Relaxed structures: Cu3Sb with Ga on 2 of 6 Sb sites

The cell and atoms relaxed within their starting symmetry. The learned potential PET-MAD chose the sites of any additives.

The crystal (Cu18Ga2Sb4), relaxed in r2SCAN:
{"group": "P-1", "cell": {"a": 6.369, "b": 6.869, "c": 8.387, "alpha": 79.12, "beta": 85.41, "gamma": 65.62}, "sites": [["Cu", "2i", 0.0186, 0.8678, 0.6272], ["Cu", "2i", 0.1446, 0.1814, 0.074], ["Cu", "2i", 0.158, 0.8049, 0.2175], ["Cu", "2i", 0.2042, 0.5287, 0.4735], ["Cu", "2i", 0.219, 0.1419, 0.5981], ["Cu", "2i", 0.3205, 0.4656, 0.0356], ["Cu", "2i", 0.3724, 0.1833, 0.316], ["Cu", "2i", 0.4546, 0.5236, 0.7132], ["Cu", "2i", 0.4761, 0.1417, 0.8533], ["Ga", "2i", 0.3899, 0.8069, 0.4483], ["Sb", "2i", 0.0521, 0.4707, 0.7745], ["Sb", "2i", 0.2714, 0.8637, 0.8879]]}
